Relaxed point defects in Pb5ZrTi4O15 (Cmm2)

Each is one defect in a periodic cell, named by the atoms that it adds and removes. Nearby atoms may have rearranged, and its site needn't be the most stable one. Unless it was free, the lattice is the bulk crystal's, which may come from another functional.

Zr in place of one O atom (O59Pb20Ti16Zr5, charge +2), loosely relaxed in r2SCAN:
100
Lattice="-5.5264 0 -8.7613 5.5264 0 -8.7613 -2.7632 -13.8224 0" pbc="T T T"
O -1.334 -6.944 -16.087
O -1.389 -9.62 -16.008
Ti 0.177 -2.805 -15.984
Ti -2.756 -10.977 -15.536
O -2.469 -5.119 -14.268
O -0.522 -3.131 -14.306
O -2.767 -10.962 -13.765
O -0.042 -8.292 -13.794
Pb -0.167 -5.409 -13.363
Pb -2.785 -13.761 -13.172
Pb -0.013 -10.983 -13.198
Pb -2.769 -8.318 -13.209
Pb -2.816 -2.704 -12.633
O -1.402 -9.607 -11.658
O -4.048 -12.337 -11.588
O -1.419 -12.334 -11.621
O 1.339 -9.651 -11.622
O -4.144 -9.62 -11.621
O 1.39 -6.965 -11.601
O -4.122 -6.88 -11.627
O -1.401 -6.868 -11.647
O 1.368 -4.187 -11.556
O 1.287 -1.458 -11.616
O -4.151 -4.191 -11.465
O -1.399 -4.161 -11.497
O -1.326 -1.442 -11.453
Zr -0.024 -13.812 -11.192
Ti -2.741 -10.962 -11.189
Ti -5.525 -8.28 -11.238
Ti -0.033 -8.26 -11.239
Ti 2.683 -5.661 -11.241
Zr -5.499 -13.699 -11.135
Ti -2.751 -5.609 -11.098
Ti 0.056 -2.836 -11.067
O -5.502 -8.273 -9.471
O -0.065 -8.291 -9.475
Pb 2.977 -3.112 -9.457
O -2.726 -10.999 -9.417
O 2.75 -10.964 -9.431
O 2.663 -5.613 -9.408
O -2.743 -5.644 -9.347
O -5.534 -2.824 -9.344
O 0.039 -2.816 -9.316
O -0.082 -13.767 -9.213
O -5.44 -13.725 -9.172
Pb 2.744 -8.482 -8.9
Pb -5.426 -5.665 -8.893
Pb -2.734 -13.742 -8.775
Pb -5.497 -10.963 -8.769
Pb -0.023 -11.005 -8.789
Pb -2.755 -8.325 -8.775
Pb -0.09 -5.618 -8.808
Pb -2.51 -2.791 -8.776
O -4.13 -4.236 -7.286
O 4.176 -1.445 -7.332
O -1.429 -12.375 -7.154
O 1.477 -12.361 -7.211
O -6.92 -12.317 -7.186
O -4.06 -12.33 -7.195
O -1.382 -9.663 -7.194
O 1.364 -9.658 -7.215
O -4.147 -9.644 -7.182
O 1.273 -6.99 -7.248
O -4.163 -6.911 -7.195
O -1.419 -6.945 -7.155
Ti 2.725 -5.759 -7.219
O 1.275 -4.254 -7.226
O -1.442 -4.191 -7.2
O -1.267 -1.445 -7.182
O -4.16 -1.348 -7.24
O 1.472 -1.597 -6.879
Zr -5.473 -13.784 -6.797
Zr 0.033 -13.815 -6.797
Ti -5.513 -8.285 -6.798
Ti -0.023 -8.31 -6.758
Ti -2.746 -5.577 -6.766
Ti -2.744 -10.999 -6.74
Ti 0.034 -2.883 -6.678
Zr 3.029 -3.153 -6.556
O -2.757 -11.007 -4.963
O -0.002 -8.277 -4.98
O -2.71 -5.503 -4.977
O -0.155 -2.931 -4.871
O 0.097 -13.748 -4.792
O -2.693 -0.014 -4.813
Pb -2.784 -8.302 -4.459
Pb -2.779 -13.759 -4.383
Pb 0.005 -10.984 -4.436
Pb -0.03 -5.561 -4.428
Pb -2.655 -2.846 -4.434
O -1.377 -6.874 -2.86
O -4.067 -12.393 -2.81
O -1.414 -12.314 -2.81
O -1.402 -9.599 -2.84
O -1.356 -1.483 -2.751
O -1.456 -4.154 -2.661
O 1.312 -1.39 -2.66
Ti -2.784 -10.971 -2.454
Ti -0.004 -2.826 -2.382
Pb -2.744 -13.663 -0.038

Zr in place of one O atom (O59Pb20Ti16Zr5, charge +4), loosely relaxed in r2SCAN:
100
Lattice="-5.5264 0 -8.7613 5.5264 0 -8.7613 -2.7632 -13.8224 0" pbc="T T T"
O -1.332 -6.958 -16.051
O -1.38 -9.626 -15.977
Ti 0.227 -2.804 -15.994
Ti -2.754 -10.975 -15.524
O -2.458 -5.12 -14.301
O -0.502 -3.143 -14.329
O -2.778 -10.973 -13.758
O -0.019 -8.274 -13.77
Pb -0.13 -5.442 -13.315
Pb -2.829 -13.752 -13.195
Pb -0.012 -10.941 -13.206
Pb -2.772 -8.296 -13.19
Pb -2.855 -2.735 -12.522
O -1.4 -9.601 -11.652
O -4.057 -12.353 -11.592
O -1.434 -12.332 -11.624
O -4.152 -9.62 -11.619
O 1.345 -9.648 -11.611
O -4.115 -6.89 -11.594
O -1.391 -6.867 -11.628
O 1.406 -6.933 -11.555
O 1.279 -1.474 -11.63
O 1.401 -4.173 -11.513
O -4.156 -4.196 -11.387
O -1.389 -4.177 -11.44
O -1.348 -1.451 -11.429
Zr -0.03 -13.786 -11.276
Ti -2.753 -10.953 -11.211
Ti -5.527 -8.271 -11.215
Ti -0.011 -8.254 -11.23
Zr -5.517 -13.701 -11.141
Ti -2.753 -5.633 -11.056
Ti 2.723 -5.624 -11.136
Ti 0.046 -2.832 -11.069
O -0.052 -8.325 -9.461
O -2.736 -11.018 -9.431
O 2.768 -10.983 -9.44
O -5.513 -8.269 -9.444
Pb 2.775 -2.711 -9.422
O -2.724 -5.669 -9.302
O 2.744 -5.631 -9.333
O -5.57 -2.854 -9.276
O 0.093 -2.765 -9.308
O 2.622 -0.105 -9.256
O -5.499 -13.71 -9.177
Pb -2.765 -13.609 -8.885
Pb 2.771 -8.515 -8.932
Pb -5.482 -5.656 -8.885
Pb -0.063 -5.633 -8.854
Pb -5.504 -10.948 -8.775
Pb -0.017 -10.934 -8.821
Pb -2.761 -8.337 -8.797
Pb -2.512 -2.795 -8.825
O -4.051 -4.18 -7.287
O -1.343 -4.224 -7.288
O 1.446 -4.168 -7.293
O 4.074 -1.581 -7.346
O -1.462 -12.406 -7.187
O 1.483 -12.401 -7.221
O -6.934 -12.32 -7.185
O -4.073 -12.322 -7.194
O -1.366 -9.694 -7.201
O 1.362 -9.672 -7.234
O -4.136 -9.637 -7.164
O -1.396 -6.972 -7.19
O 1.292 -6.979 -7.224
O -4.162 -6.902 -7.177
Ti 2.741 -5.817 -7.226
O -1.29 -1.455 -7.196
O -4.202 -1.33 -7.215
Zr -5.478 -13.768 -6.792
Zr 0.003 -13.774 -6.838
Ti -5.495 -8.293 -6.773
Ti -0.031 -8.327 -6.764
Ti -2.734 -5.606 -6.828
Ti -0.032 -2.846 -6.782
O 1.505 -1.645 -6.832
Ti -2.76 -10.989 -6.727
Zr 3.034 -3.139 -6.438
O -2.678 -5.501 -5.056
O -2.757 -11.015 -4.959
O -0.012 -8.299 -4.994
O -0.13 -2.958 -5.005
O 0.09 -13.807 -4.836
O -2.685 -0.015 -4.811
Pb -2.751 -13.778 -4.4
Pb -0.003 -10.947 -4.436
Pb -2.775 -8.245 -4.427
Pb -0.062 -5.545 -4.42
Pb -2.667 -2.892 -4.427
O -4.061 -12.4 -2.804
O -1.422 -12.328 -2.84
O -1.394 -9.605 -2.829
O -1.375 -6.88 -2.834
O -1.41 -4.197 -2.756
O -1.4 -1.542 -2.715
O 1.268 -1.405 -2.64
Ti -2.779 -10.972 -2.475
Ti -0.055 -2.863 -2.299
Pb -2.705 -13.599 -0.087

Zr in place of one O atom (O59Pb20Ti16Zr5, charge +6), loosely relaxed in r2SCAN:
100
Lattice="-5.5264 0 -8.7613 5.5264 0 -8.7613 -2.7632 -13.8224 0" pbc="T T T"
O -1.219 -9.818 -16.306
Ti -2.911 -10.922 -15.991
O -1.456 -6.966 -15.989
O -1.354 -4.263 -15.93
Ti -0.026 -2.859 -15.469
O -2.004 -11.359 -14.457
O 0.011 -8.754 -14.17
O -2.72 -5.624 -13.7
O -0.019 -2.925 -13.707
Pb -2.533 -13.64 -13.371
Pb 0.012 -5.525 -13.178
Pb -2.719 -2.801 -13.19
Pb -2.729 -8.243 -13.145
Pb 0.058 -11.018 -12.285
O 1.316 -1.426 -11.713
O -4.107 -12.301 -11.619
O -4.131 -9.65 -11.572
O -1.38 -6.975 -11.56
O 1.37 -6.967 -11.566
O -4.126 -6.919 -11.629
O -4.107 -4.175 -11.594
O -1.347 -4.232 -11.601
O 1.407 -4.198 -11.639
O -1.394 -1.511 -11.52
O -1.482 -12.414 -11.381
O 1.452 -12.411 -11.261
O -1.396 -9.628 -11.259
Ti 0.002 -2.809 -11.261
Zr -2.741 -0.019 -11.272
O 1.441 -9.646 -11.177
Ti -5.531 -8.174 -11.23
Ti -2.744 -5.517 -11.243
Ti 2.762 -5.531 -11.239
Zr 2.752 -0.128 -11.075
Ti -2.806 -11.004 -11.011
Ti 0.001 -8.172 -10.964
O 2.758 -5.582 -9.452
O -5.504 -2.807 -9.484
O 0.071 -2.782 -9.472
Pb -5.423 -10.827 -9.35
O -5.54 -8.148 -9.442
O -2.755 -5.484 -9.447
O -5.788 -13.805 -9.24
O 2.957 -11.246 -9.17
O -2.777 -11.053 -9.249
O -0.011 -8.128 -9.211
O 2.62 -0.156 -9.137
Pb -2.709 -8.083 -8.888
Pb 2.716 -8.026 -8.926
Pb -5.533 -5.37 -8.884
Pb -2.732 -3.034 -8.908
Pb 0.136 -0.295 -8.889
Pb 0.027 -5.455 -8.771
Pb -0.127 -11.02 -8.736
Pb 2.751 -2.933 -8.742
O -4.573 -12.134 -7.456
O -4.206 -9.607 -7.531
O -1.547 -12.429 -7.181
O 1.446 -12.407 -7.206
O -1.38 -9.654 -7.191
O 1.38 -9.607 -7.151
O -4.154 -6.833 -7.223
O -1.367 -4.18 -7.181
O -4.105 -4.116 -7.219
O 1.296 -1.495 -7.156
Ti -2.745 -10.96 -7.078
Ti -5.499 -8.127 -7.123
O -1.428 -6.892 -7.141
O 1.368 -6.884 -7.145
O 1.421 -4.199 -7.122
O 4.113 -1.571 -7.138
O -1.29 -1.498 -7.129
O -4.35 -1.342 -7.112
Zr -2.701 -0.172 -7.072
Ti -0.03 -8.179 -6.772
Zr 2.771 -0.05 -6.781
Ti 2.773 -5.569 -6.706
Ti -2.76 -5.502 -6.743
Ti 0.042 -2.878 -6.675
Zr -5.51 -10.825 -6.188
O -3.373 -10.933 -5.386
O -5.655 -13.291 -5.197
O -0.026 -8.272 -5.002
O -2.79 -5.531 -4.978
O 0.014 -2.854 -4.913
O 2.672 -0.008 -4.806
Pb 0.004 -5.556 -4.459
Pb -2.727 -13.808 -4.447
Pb -0.029 -10.946 -4.371
Pb -2.798 -8.325 -4.404
Pb -2.772 -2.905 -4.437
O -1.476 -12.318 -2.909
O -1.4 -6.929 -2.872
O -1.384 -4.206 -2.852
O -1.371 -1.465 -2.879
O 1.265 -1.396 -2.857
O -1.386 -9.676 -2.786
Ti 0.012 -2.842 -2.531
Ti -2.683 -11.039 -2.183
Pb -0.016 -0.389 -0.231

Zr in place of one O atom (O59Pb20Ti16Zr5, charge +3, atomic moments summing to 0.8 μB), loosely relaxed in r2SCAN:
100
Lattice="-5.5264 0 -8.7613 5.5264 0 -8.7613 -2.7632 -13.8224 0" pbc="T T T"
O -1.33 -6.944 -16.083
O -1.386 -9.618 -16.002
Ti 0.2 -2.805 -16.005
Ti -2.753 -10.972 -15.53
O -2.467 -5.113 -14.295
O -0.529 -3.148 -14.339
O -2.764 -10.96 -13.761
O -0.037 -8.285 -13.788
Pb -0.153 -5.42 -13.352
Pb -2.794 -13.752 -13.177
Pb -0.012 -10.987 -13.192
Pb -2.768 -8.318 -13.203
Pb -2.819 -2.715 -12.578
O -4.049 -12.342 -11.588
O -1.42 -12.335 -11.618
O -4.145 -9.622 -11.62
O -1.4 -9.605 -11.648
O 1.342 -9.648 -11.612
O 1.393 -6.955 -11.591
O -4.122 -6.879 -11.621
O -1.397 -6.869 -11.644
O 1.284 -1.458 -11.618
O -1.392 -4.168 -11.477
O 1.376 -4.183 -11.548
O -4.155 -4.192 -11.445
O -1.33 -1.447 -11.434
Zr -0.026 -13.811 -11.197
Ti -2.742 -10.963 -11.193
Ti -5.523 -8.282 -11.239
Ti -0.028 -8.261 -11.235
Ti 2.692 -5.659 -11.226
Zr -5.506 -13.698 -11.138
Ti -2.749 -5.619 -11.091
Ti 0.058 -2.831 -11.057
O -5.499 -8.263 -9.468
O -0.06 -8.291 -9.468
O -2.728 -11.006 -9.418
O 2.751 -10.975 -9.432
O 2.683 -5.607 -9.394
Pb 2.929 -3.078 -9.448
O -2.739 -5.657 -9.337
O -5.547 -2.832 -9.325
O 0.047 -2.806 -9.302
O -0.088 -13.773 -9.212
O -5.455 -13.723 -9.174
Pb 2.749 -8.502 -8.918
Pb -5.417 -5.693 -8.911
Pb -2.757 -13.688 -8.811
Pb -5.498 -10.959 -8.776
Pb -0.024 -10.99 -8.802
Pb -2.752 -8.332 -8.784
Pb -0.09 -5.627 -8.825
Pb -2.504 -2.785 -8.802
O -4.111 -4.225 -7.289
O 1.338 -4.204 -7.254
O 4.125 -1.494 -7.332
O -1.445 -12.38 -7.155
O 1.483 -12.371 -7.206
O -6.926 -12.316 -7.188
O -4.066 -12.324 -7.193
O -1.378 -9.668 -7.188
O 1.366 -9.657 -7.218
O -4.145 -9.64 -7.176
O -1.409 -6.951 -7.159
O 1.282 -6.98 -7.233
O -4.16 -6.91 -7.191
Ti 2.734 -5.787 -7.229
O -1.416 -4.201 -7.224
O -4.175 -1.352 -7.22
O -1.274 -1.443 -7.19
Zr -5.479 -13.774 -6.796
Zr 0.019 -13.786 -6.814
Ti -5.505 -8.289 -6.789
Ti -0.025 -8.317 -6.755
Ti -2.741 -5.585 -6.778
O 1.486 -1.609 -6.838
Ti -2.753 -10.99 -6.731
Ti 0 -2.866 -6.719
Zr 3.023 -3.136 -6.513
O -2.763 -10.999 -4.957
O -0.004 -8.286 -4.981
O -2.707 -5.501 -4.994
O -0.148 -2.939 -4.923
O 0.105 -13.771 -4.806
O -2.691 -0.011 -4.816
Pb -2.784 -8.298 -4.451
Pb -2.786 -13.772 -4.387
Pb 0.004 -10.98 -4.434
Pb -0.036 -5.557 -4.425
Pb -2.663 -2.85 -4.424
O -1.376 -6.873 -2.855
O -4.069 -12.395 -2.806
O -1.417 -12.317 -2.818
O -1.4 -9.6 -2.833
O -1.356 -1.489 -2.755
O -1.443 -4.16 -2.688
O 1.301 -1.396 -2.654
Ti -2.786 -10.976 -2.461
Ti -0.019 -2.832 -2.36
Pb -2.747 -13.625 -0.06

Zr in place of one O atom (O59Pb20Ti16Zr5, charge +5, atomic moments summing to 0.6 μB), loosely relaxed in r2SCAN:
100
Lattice="-5.5264 0 -8.7613 5.5264 0 -8.7613 -2.7632 -13.8224 0" pbc="T T T"
O -1.312 -6.936 -16.061
O -1.381 -9.618 -15.966
Ti 0.256 -2.771 -16.007
Ti -2.753 -10.972 -15.517
O -0.518 -3.172 -14.38
O -2.447 -5.116 -14.337
O -2.78 -10.976 -13.751
O -0.014 -8.263 -13.761
Pb -0.114 -5.454 -13.32
Pb -2.854 -13.733 -13.199
Pb -0.011 -10.912 -13.212
Pb -2.765 -8.296 -13.188
Pb -2.897 -2.738 -12.524
O -4.055 -12.364 -11.582
O -1.435 -12.319 -11.634
O -4.151 -9.621 -11.623
O -1.399 -9.594 -11.649
O 1.348 -9.644 -11.603
O -4.119 -6.882 -11.587
O -1.383 -6.864 -11.627
O 1.282 -1.48 -11.594
O 1.417 -6.923 -11.519
O -1.407 -4.175 -11.475
O 1.396 -4.177 -11.509
O -1.367 -1.464 -11.457
O -4.162 -4.193 -11.38
Zr -0.03 -13.757 -11.318
Ti -2.754 -10.948 -11.217
Ti -5.527 -8.278 -11.23
Ti -0.004 -8.253 -11.217
Zr -5.518 -13.708 -11.129
Ti -2.747 -5.636 -11.071
Ti 2.73 -5.605 -11.105
Ti 0.025 -2.84 -11.091
Pb 2.678 -2.555 -9.47
O -2.731 -11.017 -9.434
O 2.772 -10.992 -9.44
O -5.498 -8.26 -9.45
O -0.052 -8.331 -9.448
O -2.726 -5.674 -9.312
O 2.79 -5.601 -9.297
O 0.056 -2.772 -9.326
O 2.602 -0.101 -9.271
O -5.505 -13.716 -9.166
O -5.621 -2.928 -9.235
Pb -2.763 -13.566 -8.907
Pb 2.779 -8.531 -8.935
Pb -5.397 -5.759 -8.947
Pb -0.077 -5.635 -8.864
Pb -5.494 -10.941 -8.771
Pb -0.012 -10.929 -8.824
Pb -2.74 -8.355 -8.794
Pb -2.503 -2.795 -8.837
O 4.067 -1.605 -7.375
O -4.055 -4.183 -7.291
O -1.338 -4.228 -7.3
O 1.462 -4.179 -7.326
O -1.46 -12.406 -7.178
O 1.491 -12.408 -7.215
O -6.929 -12.319 -7.18
O -4.066 -12.319 -7.188
O -1.367 -9.697 -7.188
O 1.357 -9.68 -7.225
O -1.376 -6.969 -7.187
O 1.311 -7.004 -7.193
O -4.144 -6.913 -7.182
Ti 2.711 -5.85 -7.24
O -1.291 -1.456 -7.194
O -4.185 -1.338 -7.173
O -4.137 -9.64 -7.148
Zr -5.465 -13.755 -6.785
Zr 0.005 -13.768 -6.846
Ti -5.493 -8.287 -6.765
Ti -2.734 -5.599 -6.833
Ti -0.046 -2.843 -6.79
O 1.51 -1.654 -6.83
Ti -2.759 -10.988 -6.708
Ti -0.044 -8.34 -6.742
Zr 3.015 -3.14 -6.454
O -2.675 -5.498 -5.063
O -0.022 -8.308 -4.975
O -0.142 -2.961 -5.018
O -2.753 -11.02 -4.94
O 0.089 -13.811 -4.845
O -2.672 -0.022 -4.802
Pb -2.729 -13.774 -4.403
Pb -0.001 -10.96 -4.434
Pb -2.778 -8.223 -4.411
Pb -0.073 -5.542 -4.421
Pb -2.664 -2.897 -4.427
O -4.051 -12.397 -2.801
O -1.422 -12.338 -2.836
O -1.389 -9.607 -2.819
O -1.374 -6.875 -2.818
O -1.402 -4.205 -2.761
O -1.415 -1.553 -2.669
O 1.256 -1.425 -2.617
Ti -2.772 -10.97 -2.482
Ti -0.075 -2.878 -2.263
Pb -2.697 -13.541 -0.108

Zr in place of one O atom (O59Pb20Ti16Zr5, charge +7, atomic moments summing to 0.9 μB), loosely relaxed in r2SCAN:
100
Lattice="-5.5264 0 -8.7613 5.5264 0 -8.7613 -2.7632 -13.8224 0" pbc="T T T"
O -1.235 -9.808 -16.337
Ti -2.926 -10.918 -15.996
O -1.466 -6.969 -15.992
O -1.352 -4.26 -15.92
Ti -0.02 -2.85 -15.455
O -2.012 -11.313 -14.444
O -0.005 -8.772 -14.179
O -2.723 -5.624 -13.705
O -0.024 -2.936 -13.694
Pb -2.577 -13.664 -13.345
Pb -2.735 -8.24 -13.19
Pb 0.011 -5.514 -13.191
Pb -2.713 -2.81 -13.191
Pb 0.096 -11.131 -12.274
O 1.313 -1.431 -11.707
O -4.074 -12.329 -11.615
O -4.115 -9.654 -11.566
O -1.396 -7.001 -11.569
O 1.373 -6.981 -11.573
O -4.13 -6.917 -11.629
O -4.103 -4.177 -11.583
O -1.342 -4.246 -11.592
O 1.409 -4.205 -11.63
O -1.385 -1.516 -11.521
O -1.448 -12.422 -11.404
O -1.356 -9.687 -11.428
O 1.435 -9.686 -11.312
Ti -5.531 -8.153 -11.231
Ti -2.748 -5.522 -11.237
Ti 2.766 -5.533 -11.231
Ti 0.003 -2.823 -11.247
Zr -2.735 -0.036 -11.247
Ti -2.815 -11.002 -11.035
Ti -0.005 -8.178 -11.031
Zr 2.756 -0.173 -11.047
O -5.491 -2.796 -9.462
O 0.06 -2.784 -9.458
Pb -5.41 -10.794 -9.362
O -5.541 -8.136 -9.438
O 2.755 -5.586 -9.445
O -2.755 -5.49 -9.441
O -2.751 -11.021 -9.269
O -0.03 -8.186 -9.274
O 2.928 -11.225 -9.185
O -3.005 -0.016 -9.206
O 2.62 -0.153 -9.113
Pb -2.704 -8.071 -8.891
Pb 2.703 -8.024 -8.934
Pb -5.531 -5.351 -8.887
Pb -2.712 -3.023 -8.908
Pb 0.128 -0.3 -8.869
Pb 0.027 -5.467 -8.773
Pb -0.151 -11.007 -8.735
Pb 2.754 -2.937 -8.724
O -4.588 -12.104 -7.47
O -4.213 -9.591 -7.546
O -1.57 -12.42 -7.156
O 1.443 -12.403 -7.196
O -1.399 -9.659 -7.163
O 1.361 -9.61 -7.152
O 1.359 -6.893 -7.157
O -4.161 -6.819 -7.213
O -1.364 -4.176 -7.181
O -4.099 -4.095 -7.208
Ti -2.771 -10.955 -7.063
Ti -5.5 -8.103 -7.141
O -1.43 -6.895 -7.148
O 1.417 -4.2 -7.12
O 4.111 -1.568 -7.128
O -1.301 -1.477 -7.09
O 1.29 -1.491 -7.142
O -4.358 -1.287 -7.032
Zr -2.698 -0.14 -7.049
Ti -0.037 -8.181 -6.761
Zr 2.766 -0.045 -6.772
Ti 2.769 -5.565 -6.711
Ti -2.756 -5.49 -6.745
Ti 0.039 -2.877 -6.669
Zr -5.545 -10.784 -6.214
O -3.443 -10.909 -5.367
O -5.616 -13.145 -5.166
O -0.022 -8.277 -4.993
O -2.785 -5.516 -4.979
O 0.018 -2.856 -4.906
O 2.692 -0.009 -4.793
Pb 0.006 -5.549 -4.458
Pb -0.013 -10.949 -4.38
Pb -2.804 -8.324 -4.432
Pb -2.764 -2.928 -4.436
Pb 0.056 -0.027 -4.444
O -1.454 -12.328 -2.891
O -1.403 -6.932 -2.871
O -1.362 -1.48 -2.87
O -1.376 -9.677 -2.784
O -1.377 -4.212 -2.834
O 1.274 -1.401 -2.844
O -4.057 -12.444 -2.523
Ti 0.021 -2.849 -2.51
Ti -2.643 -11.04 -2.201
Pb -0.013 -0.387 -0.195

Zr in place of one Pb atom (O60Pb19Ti16Zr5, charge +2), loosely relaxed in r2SCAN:
100
Lattice="-5.5264 0 -8.7613 5.5264 0 -8.7613 -2.7632 -13.8224 0" pbc="T T T"
O -1.475 -9.55 -16.055
O -1.473 -6.989 -16.053
O -1.382 -4.256 -15.989
Ti -2.759 -11.009 -15.517
Ti 0.005 -2.859 -15.541
O -2.762 -10.944 -13.758
O -0.085 -8.277 -13.817
O -2.765 -5.574 -13.765
O 0.011 -2.892 -13.779
Pb -0.041 -11.03 -13.174
Pb -0.031 -5.502 -13.181
Pb -2.763 -8.275 -13.06
Pb -2.769 -2.813 -13.105
Pb 0.003 -0.024 -13.09
O 1.39 -9.614 -11.858
O 1.402 -6.929 -11.84
O -4.085 -12.358 -11.551
O -4.13 -4.178 -11.554
O -1.397 -4.189 -11.559
O -1.328 -1.456 -11.562
O 1.337 -1.477 -11.567
O -1.445 -12.369 -11.541
O -4.192 -9.63 -11.484
O -1.33 -9.635 -11.482
O -4.183 -6.91 -11.469
O -1.344 -6.915 -11.469
O 1.392 -4.244 -11.515
Ti 0.121 -8.268 -11.251
Zr -5.542 -13.801 -11.178
Zr 0.016 -13.812 -11.193
Ti 2.763 -5.684 -11.249
Ti -2.763 -10.975 -11.114
Ti -2.764 -5.566 -11.119
Ti 0.009 -2.849 -11.145
O 2.763 -10.302 -9.548
O -6.136 -8.268 -9.528
O 0.613 -8.285 -9.528
O 2.765 -6.207 -9.536
O -2.759 -5.524 -9.354
O -5.533 -2.757 -9.382
O 0.009 -2.835 -9.376
O -2.768 -10.987 -9.349
O 2.788 -0.104 -9.207
O -2.784 -0.02 -9.197
Pb -5.551 -10.996 -8.82
Pb 0.038 -10.976 -8.824
Pb -2.765 -8.287 -8.769
Pb -5.548 -5.554 -8.836
Pb 0.018 -5.537 -8.838
Pb -2.744 -2.811 -8.804
Pb 2.742 -2.749 -8.774
Pb -5.517 -0.16 -8.794
Pb -0.009 -0.033 -8.782
Zr 2.764 -8.276 -8.539
O -1.427 -12.389 -7.252
O -4.198 -9.624 -7.273
O -1.32 -9.632 -7.283
O 1.467 -9.564 -7.299
O 1.48 -7.003 -7.286
O -4.193 -6.921 -7.275
O -1.34 -6.93 -7.262
O -4.141 -4.176 -7.254
O -1.381 -4.187 -7.255
O -4.1 -12.374 -7.247
O -6.936 -12.288 -7.214
O 1.422 -12.306 -7.224
O 1.381 -4.264 -7.231
O -1.325 -1.456 -7.173
O 1.358 -1.496 -7.187
O 4.189 -1.484 -7.193
O -4.219 -1.444 -7.175
Ti -2.762 -11.043 -6.87
Ti -2.761 -5.51 -6.875
Zr -5.533 -13.818 -6.801
Zr 0.009 -13.812 -6.806
Ti -5.55 -8.266 -6.801
Ti 0.026 -8.265 -6.797
Ti 2.76 -5.539 -6.763
Ti -0.007 -2.836 -6.786
O -2.759 -11.051 -5.109
O 0.083 -8.278 -5.052
O -2.764 -5.487 -5.116
O -0.012 -2.892 -5.023
O -5.507 -13.771 -4.817
O -0.018 -13.78 -4.823
Pb -2.763 -8.273 -4.644
Pb -2.763 -13.765 -4.362
Pb 0.042 -11.022 -4.408
Pb 0.034 -5.492 -4.422
Pb -2.756 -2.874 -4.356
O -1.389 -9.607 -3.093
O -1.398 -6.924 -3.081
O -1.328 -1.466 -2.817
O 1.32 -1.445 -2.809
O -4.088 -12.301 -2.726
O -1.433 -12.291 -2.735
O -1.392 -4.236 -2.748
Ti -2.762 -10.851 -2.496
Ti -0.117 -8.263 -2.489
Ti -0.01 -2.834 -2.395

Ti in place of one O atom (O59Pb20Ti17Zr4, charge +2), loosely relaxed in r2SCAN:
100
Lattice="-5.5264 0 -8.7613 5.5264 0 -8.7613 -2.7632 -13.8224 0" pbc="T T T"
Ti -2.763 -10.982 -16.287
O -1.411 -6.847 -15.976
O -1.411 -4.166 -15.942
O -1.49 -9.537 -15.748
O -1.482 -12.268 -15.532
Ti -0.028 -2.854 -15.535
O -0.027 -2.796 -13.763
O -2.762 -5.562 -13.746
O -0.016 -8.148 -13.634
Pb -2.761 -8.177 -13.181
Pb -2.768 -2.828 -13.163
Pb -0.03 -0.138 -13.211
Pb -0.008 -5.522 -13.136
Pb 0.02 -10.971 -12.817
O -4.017 -12.383 -11.77
O -4.101 -9.646 -11.733
O -4.135 -6.908 -11.61
O -4.155 -4.187 -11.578
O -1.33 -1.46 -11.566
O 1.298 -1.467 -11.566
O -1.445 -12.335 -11.538
O -1.407 -9.633 -11.519
O 1.393 -9.616 -11.492
O -1.41 -6.892 -11.54
O 1.377 -6.896 -11.513
O -1.411 -4.173 -11.541
O 1.38 -4.174 -11.541
Zr -5.51 -13.817 -11.242
Ti -5.516 -8.239 -11.243
Ti 2.752 -5.529 -11.165
Zr 2.72 -0.033 -11.19
Ti -2.8 -10.993 -11.111
Ti -0.033 -8.213 -11.133
Ti -2.781 -5.525 -11.15
Ti -0.016 -2.843 -11.125
Pb -5.505 -11.051 -9.604
O -5.508 -8.331 -9.48
O 2.888 -11.012 -9.401
O -0.047 -8.23 -9.365
O 2.762 -5.553 -9.39
O -2.791 -5.525 -9.377
O -5.536 -2.796 -9.399
O -0.014 -2.807 -9.355
O -2.879 -10.993 -9.345
O -5.566 -13.68 -9.23
O 2.694 -0.052 -9.208
Pb -0.204 -10.974 -8.751
Pb 2.724 -8.066 -8.835
Pb -5.53 -5.534 -8.759
Pb -2.759 -2.883 -8.759
Pb 2.697 -2.847 -8.758
Pb -2.795 -8.214 -8.723
Pb -0.044 -5.526 -8.74
Pb 0.012 -0.065 -8.733
O 1.421 -12.349 -7.277
O 1.339 -9.653 -7.259
O -1.486 -12.368 -7.163
O -1.4 -9.633 -7.183
O -1.4 -6.895 -7.169
O 1.375 -6.896 -7.209
O -4.165 -6.85 -7.175
O -4.146 -4.153 -7.186
O -1.413 -4.167 -7.176
O 1.365 -4.17 -7.161
O -1.357 -1.453 -7.18
O 4.176 -1.468 -7.233
O -4.251 -1.445 -7.24
O 1.305 -1.447 -7.182
O -4.183 -12.313 -6.976
O -4.156 -9.566 -6.976
Ti -5.609 -10.897 -6.889
Zr 0.012 -13.797 -6.829
Ti 0.006 -8.274 -6.805
Ti 2.75 -5.529 -6.76
Ti -0.015 -2.819 -6.754
Zr -2.823 -0.058 -6.778
Ti -5.572 -8.176 -6.654
Ti -2.785 -5.546 -6.747
Ti -2.79 -10.974 -6.636
O 0.012 -8.275 -5.032
O -2.792 -5.535 -4.969
O -0.024 -2.806 -4.975
O -2.739 -10.952 -4.846
O -2.75 -0.095 -4.797
O 2.797 -0.066 -4.849
Pb -0.052 -10.949 -4.483
Pb -2.795 -8.208 -4.404
Pb -0.016 -5.526 -4.425
Pb -2.782 -2.846 -4.391
Pb -0.027 -0.102 -4.423
O -1.442 -12.378 -2.922
O -1.354 -9.646 -2.892
O -1.386 -6.908 -2.817
O -1.397 -4.183 -2.818
O -1.324 -1.45 -2.773
O 1.327 -1.448 -2.798
O -4.084 -12.375 -2.75
Ti -2.749 -11.006 -2.531
Ti -0.007 -2.849 -2.419
Pb -0.077 -0.302 -0.154
